Relaxed structures from a DFT study of Ta((CH3)3CNH)(NH3) adsorbed on N-terminated ε-TaN(10-11)

They can include metastable forms and reference structures, such as a clean host or a free molecule. Learned potentials proposed many of the starting structures, and made any amorphous part.

A slab (C4H13N50Ta49), relaxed in rev-vdW-DF2 with the first 56 atoms held:
116
Lattice="10.7408 0 0 0 10.4199 0 0 0 27.5" pbc="T T F"
N 3.712 1.023 6
N 9.083 3.628 6
N 3.712 6.233 6
N 9.083 8.838 6
Ta 5.541 0 6.553
Ta 0.17 2.605 6.553
Ta 5.541 5.21 6.553
Ta 0.17 7.815 6.553
Ta 2.224 0 6.961
N 7.594 0.559 6.961
Ta 7.594 2.605 6.961
N 2.224 3.164 6.961
Ta 2.224 5.21 6.961
N 7.594 5.769 6.961
Ta 7.594 7.815 6.961
N 2.224 8.374 6.961
Ta 9.648 0 7.369
Ta 4.277 2.605 7.369
Ta 9.648 5.21 7.369
Ta 4.277 7.815 7.369
N 0.735 1.023 7.922
N 6.106 3.628 7.922
N 0.735 6.233 7.922
N 6.106 8.838 7.922
N 5.292 1.023 8.447
N 10.662 3.628 8.447
N 5.292 6.233 8.447
N 10.662 8.838 8.447
Ta 7.12 0 9
Ta 1.75 2.605 9
Ta 7.12 5.21 9
Ta 1.75 7.815 9
Ta 3.803 0 9.408
N 9.174 0.559 9.408
Ta 9.174 2.605 9.408
N 3.803 3.164 9.408
Ta 3.803 5.21 9.408
N 9.174 5.769 9.408
Ta 9.174 7.815 9.408
N 3.803 8.374 9.408
Ta 0.486 0 9.816
Ta 5.857 2.605 9.816
Ta 0.486 5.21 9.816
Ta 5.857 7.815 9.816
N 2.315 1.023 10.369
N 7.685 3.628 10.369
N 2.315 6.233 10.369
N 7.685 8.838 10.369
N 6.872 1.023 10.894
N 1.501 3.628 10.894
N 6.872 6.233 10.894
N 1.501 8.838 10.894
Ta 8.7 0 11.447
Ta 3.33 2.605 11.447
Ta 8.7 5.21 11.447
Ta 3.33 7.815 11.447
N 5.391 3.176 11.835
N 0.016 0.548 11.856
Ta 0.016 2.591 11.852
Ta 5.388 5.212 11.856
N 0.005 5.754 11.859
Ta 0.024 7.793 11.855
N 5.386 8.376 11.859
Ta 5.391 10.417 11.862
Ta 7.449 2.593 12.249
Ta 2.057 5.213 12.267
Ta 7.442 7.813 12.274
Ta 2.07 10.414 12.272
N 3.896 1.033 12.793
N 9.268 3.624 12.784
N 3.891 6.239 12.803
N 9.285 8.825 12.793
N 8.442 0.972 13.335
N 3.028 3.622 13.335
N 8.392 6.189 13.365
N 3.058 8.831 13.35
Ta 4.913 2.666 13.88
Ta 10.338 5.187 13.929
Ta 4.974 7.86 13.94
Ta 10.37 10.391 13.927
N 6.979 3.168 14.207
N 1.649 0.569 14.339
Ta 1.489 2.583 14.282
N 1.62 5.793 14.321
Ta 1.511 7.804 14.271
N 7.019 8.411 14.318
Ta 6.899 10.417 14.29
Ta 6.859 5.232 14.357
Ta 3.771 0.087 14.6
Ta 3.707 5.256 14.596
Ta 9.1 7.817 14.611
Ta 9.062 2.55 14.652
N 0.002 3.547 15.16
N 5.316 6.263 15.179
N 0.02 8.769 15.167
N 5.424 1.092 15.314
Ta 6.62 2.644 16.118
H 8.885 6.478 16.386
N 6.838 4.604 16.819
H 7.272 7.295 16.832
H 5.912 5.058 16.866
C 8.141 6.73 17.205
H 9.562 4.328 17.254
H 7.747 0.797 17.718
C 7.707 5.357 17.779
H 6.128 0.553 17.964
N 6.864 1.27 17.956
H 8.678 7.32 17.963
C 8.954 4.552 18.142
H 8.675 3.596 18.615
H 5.978 6.226 18.795
H 6.948 1.667 18.896
H 9.573 5.118 18.856
C 6.863 5.617 19.038
H 6.516 4.663 19.466
H 7.45 6.146 19.803

A slab (C4H13N50Ta49), relaxed in rev-vdW-DF2 with the first 56 atoms held:
116
Lattice="10.7408 0 0 0 10.4199 0 0 0 27.5" pbc="T T F"
N 3.712 1.023 6
N 9.083 3.628 6
N 3.712 6.233 6
N 9.083 8.838 6
Ta 5.541 0 6.553
Ta 0.17 2.605 6.553
Ta 5.541 5.21 6.553
Ta 0.17 7.815 6.553
Ta 2.224 0 6.961
N 7.594 0.559 6.961
Ta 7.594 2.605 6.961
N 2.224 3.164 6.961
Ta 2.224 5.21 6.961
N 7.594 5.769 6.961
Ta 7.594 7.815 6.961
N 2.224 8.374 6.961
Ta 9.648 0 7.369
Ta 4.277 2.605 7.369
Ta 9.648 5.21 7.369
Ta 4.277 7.815 7.369
N 0.735 1.023 7.922
N 6.106 3.628 7.922
N 0.735 6.233 7.922
N 6.106 8.838 7.922
N 5.292 1.023 8.447
N 10.662 3.628 8.447
N 5.292 6.233 8.447
N 10.662 8.838 8.447
Ta 7.12 0 9
Ta 1.75 2.605 9
Ta 7.12 5.21 9
Ta 1.75 7.815 9
Ta 3.803 0 9.408
N 9.174 0.559 9.408
Ta 9.174 2.605 9.408
N 3.803 3.164 9.408
Ta 3.803 5.21 9.408
N 9.174 5.769 9.408
Ta 9.174 7.815 9.408
N 3.803 8.374 9.408
Ta 0.486 0 9.816
Ta 5.857 2.605 9.816
Ta 0.486 5.21 9.816
Ta 5.857 7.815 9.816
N 2.315 1.023 10.369
N 7.685 3.628 10.369
N 2.315 6.233 10.369
N 7.685 8.838 10.369
N 6.872 1.023 10.894
N 1.501 3.628 10.894
N 6.872 6.233 10.894
N 1.501 8.838 10.894
Ta 8.7 0 11.447
Ta 3.33 2.605 11.447
Ta 8.7 5.21 11.447
Ta 3.33 7.815 11.447
N 5.391 8.386 11.835
Ta 5.388 0.002 11.856
N 0.005 0.544 11.858
Ta 0.024 2.583 11.855
N 5.386 3.166 11.859
Ta 5.391 5.208 11.862
N 0.016 5.758 11.856
Ta 0.016 7.801 11.851
Ta 7.449 7.803 12.249
Ta 2.057 0.004 12.267
Ta 7.442 2.603 12.274
Ta 2.07 5.204 12.272
N 3.891 1.03 12.803
N 9.285 3.615 12.793
N 3.896 6.243 12.793
N 9.268 8.834 12.784
N 8.442 6.182 13.335
N 3.028 8.832 13.335
N 8.393 0.979 13.365
N 3.059 3.621 13.35
Ta 4.974 2.651 13.94
Ta 10.371 5.181 13.927
Ta 4.913 7.877 13.88
Ta 10.339 10.397 13.928
N 6.98 8.378 14.207
N 1.62 0.583 14.321
Ta 1.511 2.594 14.271
N 7.019 3.201 14.318
Ta 6.898 5.208 14.29
N 1.649 5.779 14.339
Ta 1.489 7.793 14.281
Ta 6.859 0.022 14.358
Ta 3.708 0.046 14.596
Ta 9.1 2.607 14.611
Ta 3.771 5.297 14.601
Ta 9.062 7.759 14.652
N 5.316 1.054 15.179
N 0.02 3.559 15.167
N 0.002 8.757 15.16
N 5.424 6.302 15.314
Ta 6.621 7.854 16.118
H 8.9 1.263 16.384
H 7.287 2.082 16.83
N 6.844 9.814 16.819
H 5.92 10.269 16.87
C 8.155 1.516 17.202
H 9.571 9.529 17.249
H 7.739 6.002 17.715
C 7.72 0.144 17.777
H 8.694 2.105 17.96
H 6.12 5.773 17.977
N 6.862 6.483 17.958
C 8.965 9.755 18.137
H 8.685 8.801 18.612
H 5.995 1.017 18.799
H 6.958 6.884 18.895
H 9.587 10.32 18.851
C 6.88 0.405 19.038
H 6.532 9.872 19.466
H 7.471 0.933 19.802

A slab (C4H13N50Ta49), relaxed in rev-vdW-DF2 with the first 56 atoms held:
116
Lattice="10.7408 0 0 0 10.4199 0 0 0 27.5" pbc="T T F"
N 3.712 1.023 6
N 9.083 3.628 6
N 3.712 6.233 6
N 9.083 8.838 6
Ta 5.541 0 6.553
Ta 0.17 2.605 6.553
Ta 5.541 5.21 6.553
Ta 0.17 7.815 6.553
Ta 2.224 0 6.961
N 7.594 0.559 6.961
Ta 7.594 2.605 6.961
N 2.224 3.164 6.961
Ta 2.224 5.21 6.961
N 7.594 5.769 6.961
Ta 7.594 7.815 6.961
N 2.224 8.374 6.961
Ta 9.648 0 7.369
Ta 4.277 2.605 7.369
Ta 9.648 5.21 7.369
Ta 4.277 7.815 7.369
N 0.735 1.023 7.922
N 6.106 3.628 7.922
N 0.735 6.233 7.922
N 6.106 8.838 7.922
N 5.292 1.023 8.447
N 10.662 3.628 8.447
N 5.292 6.233 8.447
N 10.662 8.838 8.447
Ta 7.12 0 9
Ta 1.75 2.605 9
Ta 7.12 5.21 9
Ta 1.75 7.815 9
Ta 3.803 0 9.408
N 9.174 0.559 9.408
Ta 9.174 2.605 9.408
N 3.803 3.164 9.408
Ta 3.803 5.21 9.408
N 9.174 5.769 9.408
Ta 9.174 7.815 9.408
N 3.803 8.374 9.408
Ta 0.486 0 9.816
Ta 5.857 2.605 9.816
Ta 0.486 5.21 9.816
Ta 5.857 7.815 9.816
N 2.315 1.023 10.369
N 7.685 3.628 10.369
N 2.315 6.233 10.369
N 7.685 8.838 10.369
N 6.872 1.023 10.894
N 1.501 3.628 10.894
N 6.872 6.233 10.894
N 1.501 8.838 10.894
Ta 8.7 0 11.447
Ta 3.33 2.605 11.447
Ta 8.7 5.21 11.447
Ta 3.33 7.815 11.447
N 5.378 3.152 11.847
Ta 5.384 5.196 11.849
N 0.023 5.774 11.836
N 0.015 0.563 11.86
Ta 0.021 2.604 11.867
Ta 0.019 7.808 11.858
N 5.381 8.357 11.86
Ta 5.396 10.395 11.851
Ta 2.072 0.001 12.271
Ta 7.428 2.595 12.264
Ta 2.078 5.196 12.273
Ta 7.436 7.824 12.267
N 3.913 1.009 12.789
N 9.247 3.627 12.784
N 3.903 6.221 12.802
N 9.272 8.843 12.804
N 8.42 1.011 13.347
N 3.059 3.58 13.341
N 8.402 6.224 13.331
N 3.033 8.809 13.339
Ta 10.345 0.035 13.942
Ta 4.982 2.591 13.919
Ta 10.265 5.239 13.869
Ta 4.984 7.795 13.941
N 1.655 0.6 14.337
Ta 1.52 2.613 14.305
N 6.993 3.158 14.346
Ta 6.87 5.184 14.266
N 1.628 5.776 14.292
Ta 1.491 7.834 14.306
N 7.004 8.4 14.323
Ta 6.873 10.411 14.275
Ta 3.728 0.017 14.595
Ta 9.07 2.668 14.591
Ta 9.101 7.851 14.605
Ta 3.71 5.14 14.689
N 5.419 6.176 15.136
N 5.375 0.962 15.174
N 0.006 8.836 15.164
N 10.712 3.671 15.328
Ta 1.144 5.055 16.136
N 3.13 5.371 16.879
H 3.394 6.365 16.986
H 5.527 3.922 17.074
H 3.409 2.634 17.196
H 9.58 5.222 17.476
H 5.689 5.516 17.848
C 5.235 4.52 17.952
C 3.708 4.617 18.046
N 10.475 5.085 17.977
H 2.016 3.219 18.141
C 3.122 3.205 18.091
H 10.395 4.224 18.53
H 10.573 5.871 18.628
H 5.637 4.031 18.855
H 3.485 2.674 18.985
C 3.327 5.385 19.321
H 3.73 6.41 19.292
H 2.232 5.452 19.428
H 3.728 4.885 20.215

A slab (C4H13N50Ta49), relaxed in rev-vdW-DF2 with the first 56 atoms held:
116
Lattice="10.7408 0 0 0 10.4199 0 0 0 27.5" pbc="T T F"
N 3.712 1.023 6
N 9.083 3.628 6
N 3.712 6.233 6
N 9.083 8.838 6
Ta 5.541 0 6.553
Ta 0.17 2.605 6.553
Ta 5.541 5.21 6.553
Ta 0.17 7.815 6.553
Ta 2.224 0 6.961
N 7.594 0.559 6.961
Ta 7.594 2.605 6.961
N 2.224 3.164 6.961
Ta 2.224 5.21 6.961
N 7.594 5.769 6.961
Ta 7.594 7.815 6.961
N 2.224 8.374 6.961
Ta 9.648 0 7.369
Ta 4.277 2.605 7.369
Ta 9.648 5.21 7.369
Ta 4.277 7.815 7.369
N 0.735 1.023 7.922
N 6.106 3.628 7.922
N 0.735 6.233 7.922
N 6.106 8.838 7.922
N 5.292 1.023 8.447
N 10.662 3.628 8.447
N 5.292 6.233 8.447
N 10.662 8.838 8.447
Ta 7.12 0 9
Ta 1.75 2.605 9
Ta 7.12 5.21 9
Ta 1.75 7.815 9
Ta 3.803 0 9.408
N 9.174 0.559 9.408
Ta 9.174 2.605 9.408
N 3.803 3.164 9.408
Ta 3.803 5.21 9.408
N 9.174 5.769 9.408
Ta 9.174 7.815 9.408
N 3.803 8.374 9.408
Ta 0.486 0 9.816
Ta 5.857 2.605 9.816
Ta 0.486 5.21 9.816
Ta 5.857 7.815 9.816
N 2.315 1.023 10.369
N 7.685 3.628 10.369
N 2.315 6.233 10.369
N 7.685 8.838 10.369
N 6.872 1.023 10.894
N 1.501 3.628 10.894
N 6.872 6.233 10.894
N 1.501 8.838 10.894
Ta 8.7 0 11.447
Ta 3.33 2.605 11.447
Ta 8.7 5.21 11.447
Ta 3.33 7.815 11.447
N 0.008 0.547 11.845
Ta 0.014 2.59 11.848
N 5.394 3.168 11.841
Ta 0.025 7.791 11.85
Ta 5.39 5.202 11.858
N 0.01 5.752 11.859
N 5.385 8.377 11.86
Ta 5.393 10.417 11.865
Ta 7.448 2.594 12.28
Ta 2.065 5.218 12.266
Ta 7.442 7.817 12.269
Ta 2.058 10.41 12.261
N 3.879 1.022 12.784
N 9.273 3.615 12.807
N 3.902 6.238 12.804
N 9.284 8.825 12.789
N 8.429 0.981 13.349
N 3.034 3.621 13.329
N 8.408 6.209 13.331
N 3.047 8.823 13.342
Ta 4.895 2.635 13.879
Ta 10.354 5.196 13.938
Ta 4.972 7.849 13.942
Ta 10.353 10.404 13.915
Ta 6.902 0.001 14.318
N 1.62 0.548 14.343
Ta 1.506 2.573 14.259
N 7.002 3.194 14.324
Ta 6.86 5.245 14.291
N 1.633 5.795 14.325
Ta 1.502 7.806 14.274
N 7.025 8.404 14.339
Ta 3.695 0.053 14.586
Ta 3.728 5.246 14.605
Ta 9.096 7.835 14.597
Ta 9.08 2.558 14.693
N 0.061 3.564 15.132
N 5.374 6.23 15.166
N 0.005 8.778 15.171
N 5.335 1.04 15.315
Ta 6.502 2.403 16.151
H 8.513 3.993 16.801
N 8.438 2.959 16.856
H 10.569 1.175 17.003
H 4.204 2.471 17.546
H 0.227 3.672 17.509
H 9.084 0.394 17.566
C 9.845 1.143 17.832
N 5.108 2.247 17.991
C 9.212 2.515 18.07
H 5.034 1.3 18.383
C 10.297 3.556 18.371
H 9.845 4.538 18.589
H 10.369 0.808 18.741
H 5.241 2.9 18.769
H 7.513 1.625 19.112
C 8.257 2.422 19.271
H 0.142 3.25 19.252
H 7.735 3.38 19.428
H 8.81 2.179 20.191

A slab (C4H13N50Ta49), relaxed in rev-vdW-DF2 with the first 56 atoms held:
116
Lattice="10.7408 0 0 0 10.4199 0 0 0 27.5" pbc="T T F"
N 3.712 1.023 6
N 9.083 3.628 6
N 3.712 6.233 6
N 9.083 8.838 6
Ta 5.541 0 6.553
Ta 0.17 2.605 6.553
Ta 5.541 5.21 6.553
Ta 0.17 7.815 6.553
Ta 2.224 0 6.961
N 7.594 0.559 6.961
Ta 7.594 2.605 6.961
N 2.224 3.164 6.961
Ta 2.224 5.21 6.961
N 7.594 5.769 6.961
Ta 7.594 7.815 6.961
N 2.224 8.374 6.961
Ta 9.648 0 7.369
Ta 4.277 2.605 7.369
Ta 9.648 5.21 7.369
Ta 4.277 7.815 7.369
N 0.735 1.023 7.922
N 6.106 3.628 7.922
N 0.735 6.233 7.922
N 6.106 8.838 7.922
N 5.292 1.023 8.447
N 10.662 3.628 8.447
N 5.292 6.233 8.447
N 10.662 8.838 8.447
Ta 7.12 0 9
Ta 1.75 2.605 9
Ta 7.12 5.21 9
Ta 1.75 7.815 9
Ta 3.803 0 9.408
N 9.174 0.559 9.408
Ta 9.174 2.605 9.408
N 3.803 3.164 9.408
Ta 3.803 5.21 9.408
N 9.174 5.769 9.408
Ta 9.174 7.815 9.408
N 3.803 8.374 9.408
Ta 0.486 0 9.816
Ta 5.857 2.605 9.816
Ta 0.486 5.21 9.816
Ta 5.857 7.815 9.816
N 2.315 1.023 10.369
N 7.685 3.628 10.369
N 2.315 6.233 10.369
N 7.685 8.838 10.369
N 6.872 1.023 10.894
N 1.501 3.628 10.894
N 6.872 6.233 10.894
N 1.501 8.838 10.894
Ta 8.7 0 11.447
Ta 3.33 2.605 11.447
Ta 8.7 5.21 11.447
Ta 3.33 7.815 11.447
N 0.019 5.776 11.838
Ta 5.398 10.395 11.849
N 0.012 0.556 11.856
Ta 0.022 2.598 11.86
N 5.383 3.159 11.856
Ta 5.383 5.202 11.856
Ta 0.019 7.81 11.855
N 5.38 8.356 11.864
Ta 7.436 2.602 12.273
Ta 2.073 5.202 12.266
Ta 7.43 7.817 12.269
Ta 2.072 10.416 12.264
N 3.918 1.007 12.786
N 9.268 3.635 12.793
N 3.892 6.232 12.798
N 9.265 8.839 12.804
N 8.42 1.014 13.349
N 3.068 3.582 13.336
N 8.398 6.224 13.336
N 3.038 8.81 13.331
Ta 10.337 0.04 13.934
Ta 4.991 2.581 13.928
Ta 10.283 5.266 13.887
Ta 4.97 7.79 13.944
N 1.652 0.572 14.327
Ta 1.537 2.58 14.265
N 7.016 3.176 14.338
Ta 6.862 5.188 14.285
N 1.6 5.794 14.267
Ta 1.494 7.856 14.301
N 6.991 8.393 14.324
Ta 6.881 10.404 14.275
Ta 3.73 0.018 14.591
Ta 9.135 2.676 14.592
Ta 9.091 7.853 14.602
Ta 3.691 5.157 14.673
N 10.737 8.846 15.149
N 5.385 0.956 15.168
N 5.37 6.144 15.169
N 0.052 3.674 15.31
Ta 1.257 5.107 16.183
H 9.64 7.76 17.28
N 1.434 6.682 17.423
H 0.826 9.348 17.385
H 2.486 3.091 17.529
H 2.436 6.938 17.457
H 0.882 2.775 17.787
N 1.593 3.516 17.812
H 9.644 6.226 18.197
C 9.935 7.288 18.232
C 0.703 7.45 18.445
C 1.089 8.937 18.37
H 2.173 9.057 18.528
H 1.686 3.859 18.773
H 9.373 7.779 19.041
H 0.563 9.509 19.15
C 1.081 6.894 19.831
H 0.758 5.845 19.929
H 2.171 6.939 19.982
H 0.598 7.474 20.633
